Relaxed point defects in Mg3HgS4 (P-43m)

Each is one defect in a periodic cell, named by the atoms that it adds and removes. Nearby atoms may have rearranged, and its site needn't be the most stable one. Unless it was free, the lattice is the bulk crystal's, which may come from another functional.

One interstitial Ag atom (AgHg8Mg24S32), relaxed in r2SCAN with the lattice free:
65
Lattice="-11.5099 0.0001 0.007 -0.007 -0.0007 11.5095 11.5029 11.5392 11.5019" pbc="T T T"
S -4.236 1.414 1.452
Mg -8.655 0.017 2.867
Mg -0.021 2.859 2.856
S -4.103 4.091 4.091
S -1.465 1.414 4.222
S -7.253 1.508 4.268
S 1.466 4.225 4.267
Mg -2.785 2.788 5.729
Mg 2.76 2.79 5.774
Ag -5.771 3.971 5.752
Hg -0.013 5.747 5.75
S -4.282 1.506 7.24
S -1.491 4.225 7.234
S -10.07 1.414 7.286
S -7.433 4.089 7.42
S -4.12 7.401 7.4
Mg -2.88 0.015 8.641
Mg -0.005 2.858 8.646
Mg -0.025 8.623 8.641
Mg -5.793 2.788 8.737
Mg -2.856 5.663 8.665
Mg 2.824 5.804 8.664
Mg 5.734 8.714 8.711
S -1.498 1.489 10.023
S -4.287 4.225 10.03
S 1.474 4.266 10.015
S -1.517 7.221 10.004
S 4.255 7.264 10.017
S 1.466 9.989 10.023
S 7.266 10.057 10.029
S -7.3 1.414 10.056
Mg -2.876 2.858 11.517
Mg 2.844 2.859 11.494
Hg -5.771 5.746 11.508
Hg -0.016 5.753 11.505
Mg -2.88 8.623 11.496
Mg 2.848 8.623 11.515
Hg -0.016 11.51 11.505
Hg 5.739 11.501 11.501
S 1.466 1.49 12.987
S -7.254 4.225 12.987
S -1.506 4.266 12.996
S 1.486 7.22 13.007
S 7.221 7.264 12.985
S -1.497 9.989 12.986
S 4.211 10.059 12.973
Mg -5.747 2.79 14.282
Mg 2.825 5.663 14.346
Mg -2.857 5.805 14.345
Mg 5.743 8.716 14.291
Mg -0.006 8.623 14.369
Mg 8.634 11.474 14.357
S 4.09 7.4 15.609
S 1.453 10.059 15.732
S -1.504 7.264 15.776
S 7.228 10.005 15.763
Hg 5.739 6.69 17.254
Mg -2.809 8.715 17.255
Mg 2.771 8.714 17.263
Hg -0.019 11.501 17.26
Hg 5.733 11.51 17.255
S 1.465 7.264 18.742
S 4.243 10.005 18.749
S 10.018 10.057 18.78
Mg 2.837 11.474 20.154

Li in place of one Mg atom (Hg6LiMg17S24, charge +1), relaxed in r2SCAN:
48
Lattice="-5.7239 -5.7239 5.7239 -5.7239 5.7239 5.7239 -5.7239 0 -11.4479" pbc="T T T"
S -7.248 -1.515 -9.883
S -7.362 1.491 -7.162
Hg -5.69 0.173 -5.893
Mg -8.549 -2.648 -5.656
Mg -8.695 2.817 -5.667
S -6.952 -1.437 -4.319
S -10.021 1.416 -4.178
S -9.722 -3.623 -3.613
Mg -8.473 -0.079 -3.032
Mg -2.891 0.042 -2.951
Mg -5.737 2.841 -2.902
Li -11.891 -2.824 -2.829
Mg -11.427 2.847 -2.805
S -9.704 -2.117 -2.116
S -7.232 1.426 -1.552
S -4.146 -1.435 -1.465
S -9.941 4.264 -1.493
S -13.022 1.542 -1.419
Mg -8.427 -2.988 -0.093
Mg -8.54 2.865 -0.065
Hg -5.716 0.001 -0.042
Hg -11.781 0.333 0.355
S -9.941 -4.169 1.395
S -7.223 -1.486 1.408
S -9.884 1.462 1.442
S -13.024 -1.465 1.512
S -4.273 1.458 1.471
S -7.208 4.225 1.48
Mg -5.746 -2.824 2.845
Mg -5.74 2.82 2.849
Mg -8.561 -0.049 2.866
Mg -2.941 0.008 2.911
Mg -11.304 2.902 2.876
Mg -14.222 0.067 3.041
S -7.252 -4.203 4.214
S -9.961 -1.542 4.191
S -7.232 1.48 4.24
S -4.312 -1.475 4.286
S -12.653 1.417 4.273
S -4.294 4.245 4.283
Hg -6.151 5.428 5.447
Mg -8.63 -2.856 5.753
Hg -11.296 -0.131 5.815
Hg -5.841 -0.038 5.783
Mg -8.609 2.813 5.752
S -7.349 -1.433 7.206
S -9.987 1.497 7.259
Mg -8.638 0.014 8.619

Li in place of one Mg atom (Hg12LiMg35S48, charge -1), relaxed in r2SCAN:
96
Lattice="5.7239 11.4479 5.7239 5.7239 5.7239 -11.4479 -5.7239 11.4479 -5.7239" pbc="T T T"
Hg 0.079 17.247 -17.088
S 1.52 18.685 -15.65
Mg 2.871 11.447 -14.297
Mg 0.001 14.321 -14.309
Mg 2.843 17.174 -14.312
S 4.247 12.927 -12.923
S 1.472 15.691 -12.916
Hg 0.016 11.456 -11.453
Mg 2.858 14.308 -11.455
Hg -0.081 17.249 -11.533
Mg 2.843 20.037 -11.461
Mg 2.885 8.589 -11.435
Hg 5.658 11.375 -11.369
Mg -2.858 14.313 -11.446
Hg 5.714 22.903 -11.443
S 1.485 12.936 -9.957
S -1.478 15.693 -9.972
S 4.248 15.677 -9.964
S 1.478 18.638 -9.975
S 4.246 21.401 -9.963
S 7.212 24.374 -9.958
S 4.213 9.934 -9.935
Mg 2.878 5.725 -8.583
Mg 0.002 8.585 -8.587
Li 5.724 8.586 -8.589
Mg -2.861 11.44 -8.578
Mg 2.875 11.429 -8.596
Mg 8.573 11.429 -8.577
Mg -0.006 14.316 -8.595
Mg 5.726 14.285 -8.588
Mg 2.854 17.163 -8.604
Mg 5.728 20.026 -8.587
Mg 2.86 22.896 -8.6
S 4.201 7.237 -7.247
S 7.238 9.93 -7.239
S 1.468 9.968 -7.203
S -1.488 12.94 -7.215
S 4.24 12.923 -7.203
S 1.487 15.683 -7.209
S 7.206 15.675 -7.211
S 4.234 18.646 -7.218
S 1.484 21.409 -7.215
S 7.208 21.403 -7.21
S 4.238 24.375 -7.212
Hg 5.791 11.373 -5.811
Hg 0.02 5.726 -5.721
Mg -2.863 8.589 -5.721
Mg 2.875 8.577 -5.74
Hg -0.018 11.448 -5.726
Mg -2.88 14.302 -5.709
Mg 2.864 14.295 -5.729
Mg 8.593 14.306 -5.716
Hg -0.004 17.172 -5.729
Hg 5.733 17.173 -5.727
Mg 2.866 20.033 -5.731
S 4.247 9.973 -4.255
S 7.201 12.922 -4.251
S 9.976 15.69 -4.254
S 1.488 7.213 -4.232
S -1.48 9.957 -4.232
S 1.48 12.929 -4.236
S -1.47 15.689 -4.244
S 4.236 15.684 -4.245
S 1.492 18.655 -4.241
S 7.201 18.65 -4.242
S 4.244 21.413 -4.248
Mg 2.858 5.711 -2.863
Mg -0.002 8.577 -2.851
Mg 5.726 8.584 -2.889
Mg 2.869 11.438 -2.875
Mg -0.003 14.307 -2.859
Mg 5.727 14.299 -2.875
Mg 2.864 17.167 -2.859
Mg 0.01 20.037 -2.855
Mg 0.005 2.859 -2.841
S 1.478 4.251 -1.473
S 4.245 7.21 -1.498
S 1.492 9.962 -1.483
S -1.478 12.925 -1.481
S 4.236 12.931 -1.488
S 1.486 15.685 -1.476
S 7.201 15.677 -1.489
S -1.481 18.657 -1.492
S 4.241 18.652 -1.481
S 1.481 21.414 -1.476
Mg 2.862 8.571 -0.002
Hg 0 11.448 -0.002
Hg 5.732 11.451 -0.002
Mg 2.868 14.307 0.008
S 1.487 7.198 1.474
S 4.247 9.956 1.477
S 1.497 12.92 1.492
S 7.212 12.93 1.487
S 4.249 15.687 1.487
Mg 2.879 11.437 2.876
S 4.25 12.916 4.248

Li in place of one Mg atom (Hg12LiMg35S48, atomic moments summing to 0.7 μB), relaxed in r2SCAN:
96
Lattice="5.7239 11.4479 5.7239 5.7239 5.7239 -11.4479 -5.7239 11.4479 -5.7239" pbc="T T T"
Mg 2.863 11.447 -14.298
Mg -0.002 14.326 -14.311
Mg 2.857 17.183 -14.306
Mg 2.868 22.895 -14.298
S 4.243 12.925 -12.918
S 1.482 15.693 -12.917
Hg -0.004 11.456 -11.454
Hg -0.043 17.25 -11.526
Mg 2.865 20.037 -11.459
Hg 5.755 5.799 -11.376
Mg 2.857 8.6 -11.437
Hg 5.687 11.395 -11.381
Mg 2.862 14.31 -11.444
S 1.466 12.944 -9.965
S -1.486 15.709 -9.98
S 4.251 15.688 -9.965
S 1.486 18.647 -9.976
S 4.251 21.41 -9.967
S 7.209 24.381 -9.953
S 4.218 9.943 -9.948
Mg 2.859 5.736 -8.589
Li 5.709 8.593 -8.589
Mg 2.861 11.448 -8.608
Mg -2.866 11.464 -8.58
Mg -0.003 14.334 -8.595
Mg 5.725 14.297 -8.589
Mg 2.861 17.171 -8.598
Mg 8.59 17.171 -8.578
Mg 5.723 20.032 -8.588
Mg 2.861 22.89 -8.598
S 4.207 7.227 -7.233
S 7.24 9.941 -7.231
S 1.468 9.98 -7.207
S 4.239 12.922 -7.207
S -1.484 12.953 -7.209
S 1.487 15.694 -7.203
S 7.199 15.689 -7.21
S 4.232 18.657 -7.214
S 9.96 18.655 -7.197
S 1.475 21.414 -7.212
S 7.192 21.413 -7.209
S 4.232 24.384 -7.219
Hg 5.759 11.383 -5.801
Mg -2.867 8.594 -5.712
Mg 2.863 8.588 -5.739
Hg -0.013 11.46 -5.723
Mg -2.866 14.322 -5.707
Mg 2.866 14.306 -5.727
Mg 8.584 14.31 -5.731
Hg 0.012 17.188 -5.725
Hg 5.719 17.177 -5.733
Mg 2.861 20.043 -5.73
S 4.245 9.973 -4.257
S 7.203 12.918 -4.259
S 9.96 15.695 -4.254
S 1.474 7.212 -4.249
S -1.476 9.964 -4.232
S 1.484 12.931 -4.244
S -4.212 12.953 -4.218
S -1.462 15.704 -4.245
S 4.236 15.694 -4.248
S 1.49 18.671 -4.233
S 7.188 18.655 -4.247
S 4.231 21.424 -4.24
Mg 2.859 5.74 -2.865
Mg 5.727 8.586 -2.883
Mg 2.867 11.447 -2.869
Mg 0.004 14.313 -2.86
Mg 5.714 14.298 -2.882
Mg 2.861 17.173 -2.861
Mg 5.717 20.041 -2.866
Mg 0.004 20.052 -2.853
Mg -0.004 2.868 -2.847
Mg 0.001 8.579 -2.848
S 1.485 4.255 -1.477
S 4.249 7.214 -1.486
S 1.491 9.966 -1.483
S -1.465 12.925 -1.479
S 4.238 12.931 -1.484
S 1.485 15.691 -1.479
S 7.19 15.684 -1.501
S -1.469 18.666 -1.483
S 4.231 18.665 -1.484
S 1.479 21.435 -1.463
Mg 2.865 8.585 0.001
Hg 0.011 11.449 0.003
Hg 5.728 11.455 -0.002
Mg 2.864 14.311 0.003
Mg 8.582 14.32 -0.012
Hg 0.002 17.177 0.003
Hg 5.72 17.174 -0.008
S 1.491 7.201 1.479
S 4.245 9.971 1.479
S 1.492 12.93 1.49
S 7.206 12.946 1.484
S 4.244 15.692 1.483

One interstitial Cu atom (CuHg8Mg24S32), relaxed in r2SCAN with the lattice free:
65
Lattice="11.4883 0 0 0 11.4883 0 11.4883 11.4883 11.4883" pbc="T T T"
Hg 5.764 0.009 0.006
Mg 8.627 2.89 0.023
Hg 11.491 5.77 0.006
Mg 2.883 8.634 0.023
Mg 8.627 8.634 0.014
S 7.256 1.501 1.498
S 13.004 1.522 1.519
S 4.251 4.257 1.519
S 9.999 4.279 1.498
S 7.252 7.258 1.521
S 12.983 7.262 1.498
S 4.272 10.006 1.498
S 10.003 10.009 1.521
Mg 5.819 2.89 2.887
Mg 11.436 2.89 2.887
Cu 14.372 2.89 2.887
Mg 8.627 5.754 2.887
Mg 14.372 5.826 2.887
Mg 5.747 8.634 2.887
Mg 11.508 8.634 2.887
Mg 14.372 11.442 2.887
Mg 8.627 11.514 2.887
S 7.256 4.279 4.276
S 13.004 4.257 4.254
S 10.003 7.258 4.252
S 15.76 7.262 4.276
S 7.252 10.009 4.252
S 12.983 10.006 4.276
S 9.999 12.989 4.276
S 15.739 13.011 4.254
Hg 11.417 5.845 5.842
Hg 17.252 5.77 5.768
Mg 8.627 8.634 5.76
Mg 14.372 8.634 5.751
Hg 17.326 11.423 5.842
Hg 11.491 11.497 5.768
Mg 8.627 14.378 5.751
Mg 14.372 14.378 5.823
S 13.006 7.258 7.255
S 18.741 7.259 7.256
S 10.003 10.009 7.256
S 15.737 10.009 7.255
S 12.983 12.989 7.259
S 18.74 13.013 7.255
S 10.003 15.743 7.255
S 15.76 15.767 7.259
Mg 11.498 8.634 8.631
Mg 17.245 8.634 8.631
Mg 14.372 11.514 8.631
Mg 20.116 11.505 8.631
Mg 11.508 14.378 8.631
Mg 17.235 14.378 8.631
Mg 14.372 17.242 8.631
Mg 20.116 17.251 8.631
S 13.006 10.009 10.007
S 18.741 10.009 10.006
S 15.76 12.989 10.003
S 21.491 13.013 10.007
S 18.74 15.743 10.007
S 12.983 15.767 10.003
S 15.737 18.747 10.007
S 21.491 18.747 10.006
Hg 22.905 11.423 11.42
Mg 14.372 14.378 11.439
Hg 17.326 17.333 11.42
